Relaxed structures from a DFT study of an N dangling bond (backed by three Ga) near the interface of Al2O3 on GaN(0001)

They can include metastable forms and reference structures, such as a clean host or a free molecule. Learned potentials proposed many of the starting structures, and made any amorphous part.

A periodic cell (Al104Ga150H7N150O158, net moment 1 μB), relaxed in HSE06:
569
Lattice="11.037 11.47 0 -11.92 11.47 0 -0.3313 -0.3754 23.6772" pbc="T T T"
N -3.618 5.5 0.045
N 0.791 10.094 0.038
N -4.057 16.97 0.043
N 0.351 21.56 0.039
N 2.526 4.003 0.076
N -0.529 4.783 0.125
N -3.179 13.929 0.117
N 8.297 13.928 0.116
N 2.083 15.477 0.079
N -0.965 16.258 0.125
N 0.335 1.689 0.198
N 4.751 6.268 0.167
N -4.521 8.558 0.154
N 6.963 8.558 0.153
N -7.576 9.367 0.188
N 3.908 9.372 0.184
N -5.382 11.645 0.238
N 6.098 11.647 0.236
N -0.106 13.162 0.196
N 4.305 17.738 0.172
N -1.443 7.836 0.292
N -2.325 10.892 0.282
N 9.155 10.892 0.281
N 1.242 18.535 0.257
N -1.875 19.305 0.291
N 1.679 7.064 0.448
Ga -8.935 10.629 0.743
Ga 2.544 10.629 0.742
Ga -6.761 12.957 0.675
Ga 4.717 12.956 0.675
Ga -9.761 13.663 0.702
Ga 1.717 13.667 0.703
Ga -4.566 15.211 0.674
Ga 6.911 15.211 0.675
Ga -1.007 3.007 0.774
Ga 1.216 5.218 0.804
Ga -1.903 6.006 0.804
Ga -4.925 6.753 0.772
Ga 3.505 7.585 0.815
Ga 0.319 8.379 0.835
Ga -5.814 9.832 0.829
Ga 5.671 9.834 0.827
Ga -0.516 11.345 0.799
Ga -1.445 14.483 0.773
Ga -7.611 15.943 0.751
Ga 3.868 15.942 0.752
Ga 0.783 16.715 0.802
Ga -2.342 17.476 0.802
Ga -5.361 18.223 0.771
Ga 3.039 19.046 0.821
Ga -0.1 19.829 0.835
Ga -0.955 22.808 0.8
Ga -2.801 9.089 0.884
Ga 8.685 9.086 0.883
Ga -3.621 12.204 0.853
Ga 7.859 12.202 0.853
N 2.112 2.204 2.674
N -0.978 2.974 2.724
N 4.306 4.494 2.713
N -4.949 6.791 2.733
N 6.531 6.79 2.731
N -8.939 10.625 2.708
N 2.539 10.626 2.708
N -0.526 11.38 2.741
N 10.953 11.377 2.741
N -6.736 12.916 2.666
N 4.743 12.916 2.665
N 1.67 13.676 2.674
N -1.419 14.447 2.724
N -4.525 15.203 2.675
N 6.953 15.202 2.676
N 3.864 15.964 2.714
N 0.786 16.736 2.744
N 1.224 5.257 2.753
N -1.867 6.018 2.754
N 3.443 7.569 2.761
N 0.345 8.341 2.778
N -2.759 9.095 2.807
N 8.723 9.094 2.806
N -5.833 9.859 2.764
N 5.648 9.859 2.763
N -3.632 12.166 2.779
N 7.847 12.164 2.779
N -2.307 17.489 2.753
N 2.995 19.036 2.757
N -0.088 19.804 2.77
Ga -8.488 12.408 3.343
Ga 2.99 12.41 3.343
Ga -6.28 14.689 3.332
Ga 5.197 14.689 3.333
Ga 0.353 1.7 3.36
Ga 2.551 3.975 3.365
Ga -0.542 4.751 3.392
Ga -3.64 5.502 3.36
Ga 4.765 6.274 3.36
Ga 1.671 7.048 3.385
Ga -1.427 7.806 3.394
Ga -4.525 8.572 3.406
Ga 6.956 8.571 3.404
Ga -7.611 9.36 3.373
Ga 3.869 9.365 3.374
Ga 0.795 10.121 3.405
Ga -2.3 10.887 3.4
Ga 9.179 10.887 3.399
Ga -5.413 11.659 3.368
Ga 6.066 11.659 3.368
Ga -0.089 13.172 3.36
Ga -3.194 13.958 3.371
Ga 8.283 13.957 3.372
Ga 2.107 15.45 3.362
Ga -0.978 16.224 3.388
Ga -4.079 16.972 3.36
Ga 4.32 17.746 3.359
Ga 1.231 18.517 3.395
Ga -1.862 19.276 3.39
Ga 0.354 21.585 3.403
N 0.348 1.694 5.318
N 2.541 3.983 5.322
N -0.537 4.75 5.344
N -3.63 5.518 5.312
N 4.76 6.29 5.312
N 1.664 7.043 5.337
N -1.418 7.808 5.343
N -4.513 8.589 5.348
N 6.967 8.588 5.347
N -7.613 9.357 5.324
N 3.866 9.359 5.324
N 0.784 10.108 5.348
N -2.293 10.882 5.347
N 9.185 10.882 5.346
N -5.402 11.653 5.317
N 6.076 11.653 5.317
N -8.496 12.407 5.303
N 2.982 12.408 5.303
N -0.094 13.164 5.318
N -3.18 13.942 5.327
N 8.298 13.941 5.327
N -6.277 14.696 5.293
N 5.201 14.696 5.294
N 2.098 15.454 5.32
N -0.977 16.22 5.341
N -4.071 16.988 5.312
N 4.317 17.761 5.312
N 1.223 18.513 5.342
N -1.857 19.278 5.34
N 0.343 21.577 5.346
Ga 4.315 4.5 5.927
Ga 3.431 7.568 5.95
Ga -6.734 12.919 5.948
Ga 4.744 12.919 5.948
Ga 3.873 15.971 5.926
Ga -0.087 -0.083 5.993
Ga 2.104 2.201 5.975
Ga -0.97 2.963 5.98
Ga 1.225 5.262 5.986
Ga -1.869 6.024 5.968
Ga -4.949 6.796 5.951
Ga 6.531 6.796 5.95
Ga -8.046 7.568 5.952
Ga 0.345 8.322 5.985
Ga -2.734 9.093 5.975
Ga 8.746 9.092 5.973
Ga -5.845 9.871 5.959
Ga 5.635 9.871 5.958
Ga -8.934 10.63 5.975
Ga 2.545 10.631 5.976
Ga -0.529 11.388 5.994
Ga -3.631 12.153 5.962
Ga 7.847 12.152 5.962
Ga 1.663 13.672 5.975
Ga -1.411 14.434 5.979
Ga -4.514 15.209 5.951
Ga 6.964 15.209 5.951
Ga 0.783 16.731 5.988
Ga -2.309 17.495 5.965
Ga -0.097 19.792 5.987
N 2.096 2.201 7.936
N -0.959 2.952 7.94
N -4.065 3.741 7.9
N 4.313 4.512 7.87
N -1.871 6.022 7.917
N -4.938 6.814 7.895
N 6.541 6.815 7.894
N -8.052 7.574 7.901
N 3.426 7.574 7.9
N 0.348 8.314 7.94
N -2.714 9.092 7.924
N -5.847 9.883 7.905
N 5.632 9.882 7.905
N -8.946 10.63 7.923
N 2.533 10.63 7.924
N -11.994 11.376 7.948
N -0.515 11.376 7.949
N -3.627 12.141 7.914
N 7.852 12.141 7.914
N -6.745 12.922 7.895
N 4.733 12.922 7.895
N 1.655 13.671 7.935
N -1.4 14.423 7.939
N -4.507 15.211 7.9
N 3.871 15.982 7.87
N -2.312 17.492 7.916
N -0.094 19.784 7.94
N -3.155 20.562 7.923
N 1.217 5.261 7.958
N 0.776 16.731 7.959
Ga -2.741 2.455 8.537
Ga 2.571 3.98 8.542
Ga -6.71 6.3 8.489
Ga 4.769 6.301 8.488
Ga -4.501 8.617 8.514
Ga 6.978 8.618 8.513
Ga -7.615 9.365 8.538
Ga 3.864 9.365 8.537
Ga -3.183 13.925 8.537
Ga -6.286 14.706 8.502
Ga 5.193 14.706 8.502
Ga 2.129 15.449 8.543
Ga 0.349 1.67 8.629
Ga -0.573 4.749 8.577
Ga -3.636 5.529 8.556
Ga 1.677 7.057 8.574
Ga -1.412 7.789 8.583
Ga -10.688 10.084 8.612
Ga 0.791 10.084 8.612
Ga -2.284 10.881 8.576
Ga 9.195 10.881 8.575
Ga -5.408 11.674 8.552
Ga 6.07 11.674 8.552
Ga -8.497 12.403 8.582
Ga 2.981 12.403 8.583
Ga -0.092 13.141 8.629
Ga -1.015 16.219 8.578
Ga -4.077 16.999 8.555
Ga 1.236 18.527 8.574
Ga -1.854 19.259 8.583
N -6.695 6.321 10.412
N 4.784 6.321 10.411
N -4.488 8.67 10.445
N 6.991 8.67 10.444
N -6.288 14.728 10.428
N 5.19 14.728 10.428
N -2.737 2.459 10.473
N 2.6 3.979 10.503
N -3.664 5.535 10.518
N -1.407 7.755 10.537
N -7.625 9.378 10.478
N 3.854 9.378 10.478
N -2.259 10.888 10.524
N 9.22 10.888 10.523
N -5.432 11.721 10.5
N 6.047 11.721 10.499
N -8.521 12.399 10.538
N 2.957 12.399 10.538
N -3.179 13.93 10.472
N 2.159 15.449 10.504
N -4.105 17.005 10.517
N -1.849 19.225 10.537
N 0.346 1.638 10.626
N -0.602 4.746 10.552
N 1.7 7.03 10.558
N -10.674 10.02 10.577
N 0.805 10.02 10.577
N -0.095 13.108 10.627
N -1.044 16.216 10.552
N 1.258 18.501 10.558
Ga -4.087 3.721 11.048
Ga 1.224 5.219 11.004
Ga -4.528 15.191 11.048
Ga 0.782 16.688 11.003
Ga -1.004 2.932 11.141
Ga 4.377 4.558 11.07
Ga -4.965 6.873 11.067
Ga 6.514 6.874 11.066
Ga -7.986 7.589 11.082
Ga 3.493 7.589 11.081
Ga -2.703 9.111 11.089
Ga 8.775 9.111 11.088
Ga -5.846 9.925 11.058
Ga 5.633 9.925 11.057
Ga -1.446 14.402 11.141
Ga 3.936 16.028 11.071
Ga 2.124 2.217 11.202
Ga -8.938 10.616 11.207
Ga 2.54 10.616 11.208
Ga -3.638 12.146 11.165
Ga 7.841 12.146 11.164
Ga -6.771 12.994 11.163
Ga 4.708 12.994 11.162
Ga 1.682 13.687 11.204
Ga -1.944 6.023 11.27
Ga 0.341 8.237 11.251
Ga -11.986 11.272 11.293
Ga -0.508 11.272 11.294
Ga -2.385 17.493 11.269
Ga -0.101 19.708 11.25
H -3.598 12.113 12.704
H 7.881 12.111 12.704
O 1.093 5.034 12.835
O -4.887 7.394 12.83
O 6.593 7.395 12.829
O 0.651 16.505 12.835
O -7.589 7.511 12.882
O 3.891 7.512 12.881
O -2.396 8.965 12.918
O -6.145 9.998 12.874
O 5.335 9.999 12.873
O -7.12 13.407 12.935
O 4.361 13.406 12.935
O -4.605 14.844 12.871
O 6.873 14.845 12.871
O -7.159 16.246 12.919
O 4.318 16.245 12.92
O -2.837 20.437 12.918
O 1.839 2.464 13.042
O 1.397 13.935 13.044
O -1.086 3.009 13.078
O -2.442 6.14 13.133
O -0.24 10.71 13.092
O -8.918 10.84 13.094
O 2.56 10.84 13.095
O -1.528 14.479 13.078
O -2.883 17.61 13.132
O -0.682 22.182 13.091
O 0.229 7.855 13.162
O -0.212 19.327 13.162
Al -3.33 7.678 13.66
Al -6.32 14.775 13.742
Al 5.158 14.775 13.743
Al -3.77 19.149 13.659
Al 0.508 3.593 13.787
Al -6.177 8.386 13.802
Al 5.303 8.387 13.801
Al 0.065 15.064 13.787
Al -2.758 2.907 13.884
Al 4.035 6.079 13.911
Al 0.837 6.38 13.94
Al -7.31 10.892 13.937
Al 4.17 10.893 13.936
Al -3.2 14.376 13.884
Al 3.591 17.547 13.913
Al 0.395 17.851 13.939
Al -0.903 9.208 14.066
Al -1.344 20.68 14.064
Al -10.346 11.141 14.308
Al 1.132 11.137 14.311
Al -9.084 13.872 14.529
Al 2.391 13.872 14.533
O -3.266 12.804 14.748
O 8.212 12.805 14.747
O -0.29 5.238 14.828
O 2.434 6.201 14.753
O -4.506 8.624 14.849
O 6.974 8.624 14.848
O -0.732 16.708 14.826
O 1.99 17.672 14.755
Al -2.141 5.742 14.913
Al -2.583 17.212 14.912
O -7.221 9.422 14.972
O 4.261 9.424 14.972
O -6.39 11.942 15.009
O 5.088 11.944 15.009
O -7.798 15.052 15.002
O 3.677 15.052 15.003
O -6.39 6.867 15.054
O 5.09 6.868 15.053
O -1.837 7.627 15.103
O -2.277 19.097 15.102
O 0.418 0.786 15.175
O -2.509 4.026 15.178
O 0.709 9.625 15.236
O -2.031 10.251 15.211
O 9.449 10.253 15.211
O -8.88 12.221 15.223
O 2.597 12.221 15.225
O -0.023 12.254 15.177
O -5.264 14.448 15.221
O 6.213 14.45 15.222
O -2.949 15.495 15.178
O 0.269 21.099 15.234
O 1.352 3.147 15.355
Al -1.775 11.976 15.366
Al 9.704 11.979 15.365
O 0.905 14.617 15.357
Al -4.898 12.643 15.583
Al 6.58 12.645 15.583
O -3.951 5.947 15.665
O -4.392 17.416 15.664
Al -3.509 9.64 15.934
Al 7.971 9.641 15.933
Al -4.975 7.328 16.12
Al 6.506 7.328 16.119
Al -4.016 4.225 16.288
Al -4.457 15.694 16.288
Al 2.428 6.493 16.502
O -4.22 11.093 16.546
O 7.259 11.094 16.545
Al -7.421 12.312 16.497
Al 4.057 12.312 16.497
Al 1.982 17.961 16.505
Al 0.625 1.98 16.635
Al -0.156 5.075 16.631
Al 0.182 13.445 16.637
Al -0.601 16.536 16.628
Al -7.408 9.158 16.66
Al 4.074 9.161 16.66
Al -7.576 15.426 16.73
Al 3.904 15.426 16.73
O -1.151 1.458 16.831
O -8.892 8.217 16.84
O 2.592 8.218 16.839
O -1.593 12.92 16.835
O 0.75 6.512 16.879
Al 0.973 9.084 16.888
O 0.308 17.967 16.891
Al 0.533 20.564 16.887
O -1.746 5.829 16.962
Al -1.863 7.611 17.022
O -2.189 17.296 16.959
Al -2.303 19.079 17.021
O -3.509 8.28 17.08
O 7.972 8.281 17.078
O -5.77 12.903 17.198
O 5.709 12.904 17.198
O -6.152 8.055 17.349
O 5.33 8.056 17.348
O -8.103 13.834 17.293
O 3.375 13.834 17.293
O 3.23 5.214 17.41
O -0.715 8.899 17.439
O -5.999 15.985 17.371
O 5.48 15.985 17.373
O 2.79 16.684 17.412
O -1.154 20.369 17.437
O 0 3.566 17.508
O -7.503 10.753 17.458
O 3.978 10.754 17.459
O -0.449 15.029 17.51
O -2.971 3.824 17.772
O -3.413 15.291 17.771
Al -1.922 2.46 18.024
Al -2.361 13.928 18.025
Al -4.772 11.83 18.067
Al 6.707 11.83 18.066
O -10.421 12.867 18.122
O 1.058 12.866 18.125
O 1.547 9.849 18.473
O -9.931 9.853 18.473
Al -2.415 5.36 18.7
O -3.425 12.65 18.749
O 8.054 12.65 18.747
Al -2.858 16.828 18.697
O -1.782 7.218 19.004
Al -8.616 13.796 18.982
Al 2.858 13.794 18.98
O -2.225 18.686 18.999
Al -6.412 7.683 19.065
Al 5.069 7.684 19.063
Al -1.208 9.305 19.12
Al -1.648 20.78 19.117
O -5.574 10.796 19.247
O 5.907 10.796 19.246
Al 1.086 11.446 19.206
Al -10.392 11.451 19.205
Al -6.029 16.112 19.198
Al 5.449 16.111 19.199
O -0.636 11.022 19.314
O -1.076 22.495 19.313
Al 0.308 3.471 19.382
O 2.135 3.679 19.355
Al 2.927 5.324 19.376
O -6.832 6.015 19.419
O 4.648 6.016 19.416
O -7.739 8.816 19.423
O 3.743 8.817 19.424
O -2.798 10.12 19.371
O 8.682 10.121 19.369
Al -7.392 10.654 19.356
Al 4.088 10.655 19.357
Al -0.134 14.939 19.384
O 1.691 15.15 19.355
Al 2.486 16.793 19.375
O -0.923 2.203 19.498
O -0.771 4.962 19.452
O 1.67 6.646 19.456
O -1.364 13.67 19.502
O -1.215 16.43 19.452
O 1.228 18.115 19.46
O -8.531 12.074 19.599
O 2.947 12.073 19.599
O -3.944 5.204 19.708
Al 1.938 8.448 19.654
Al -2.063 11.973 19.682
Al 9.416 11.976 19.681
O -7.111 14.748 19.677
O 4.364 14.749 19.678
O -4.385 16.673 19.707
Al 1.494 19.919 19.651
Al -0.199 6.667 19.827
Al -0.643 18.136 19.815
O -4.993 8.105 19.945
O 6.49 8.104 19.944
Al -4.371 9.693 19.874
Al 7.11 9.692 19.872
O 0.108 8.502 20.087
O -0.335 19.972 20.081
O -10.342 11.189 21.137
O 1.135 11.19 21.137
O 0.534 3.626 21.311
O 3.054 5.13 21.297
O -7.507 10.623 21.322
O 3.977 10.627 21.322
O 0.093 15.097 21.312
O 2.605 16.607 21.304
O -2.607 12.102 21.414
O 8.873 12.104 21.413
O -5.189 13.573 21.355
O 6.289 13.573 21.353
O -9.446 8.653 21.47
O 2.039 8.664 21.467
O -8.518 13.755 21.548
O 2.96 13.755 21.55
O 5.362 16.249 21.537
O -6.115 16.25 21.536
O -2.518 3.86 21.59
O -0.712 6.316 21.561
O -4.242 9.76 21.642
O 7.24 9.759 21.64
Al -6.683 14.421 21.561
Al 4.795 14.419 21.561
O -2.959 15.33 21.59
O -1.144 17.789 21.557
Al -3.878 5.132 21.654
O -3.467 6.923 21.731
O -6.656 7.645 21.748
O 4.826 7.646 21.747
O -1.454 9.262 21.747
Al -8.759 11.927 21.675
Al 2.718 11.926 21.675
Al -4.319 16.602 21.652
O -3.903 18.393 21.729
O -1.893 20.734 21.747
Al 0.476 9.589 21.766
Al 0.032 21.065 21.767
Al 2.234 3.648 21.86
Al -0.872 4.523 21.918
Al -4.854 8.072 21.893
Al 6.628 8.071 21.892
Al -3.577 13.608 21.907
Al 7.902 13.609 21.907
Al 1.793 15.115 21.864
Al -1.314 15.991 21.918
Al 4.475 5.9 21.982
Al -7.821 9.006 22.009
Al 3.66 9.008 22.005
Al 4.034 17.368 21.987
Al -1.857 7.526 22.143
Al -2.716 10.478 22.14
Al 8.764 10.479 22.14
Al -2.294 18.997 22.143
H -0.019 1.295 22.856
H -5.677 11.238 22.896
H 5.802 11.24 22.895
H -0.459 12.767 22.855
H 0.906 18.187 22.917
N -8.828 11.983 23.653
N 2.649 11.984 23.653
N -6.663 14.34 23.656
N 4.815 14.339 23.656
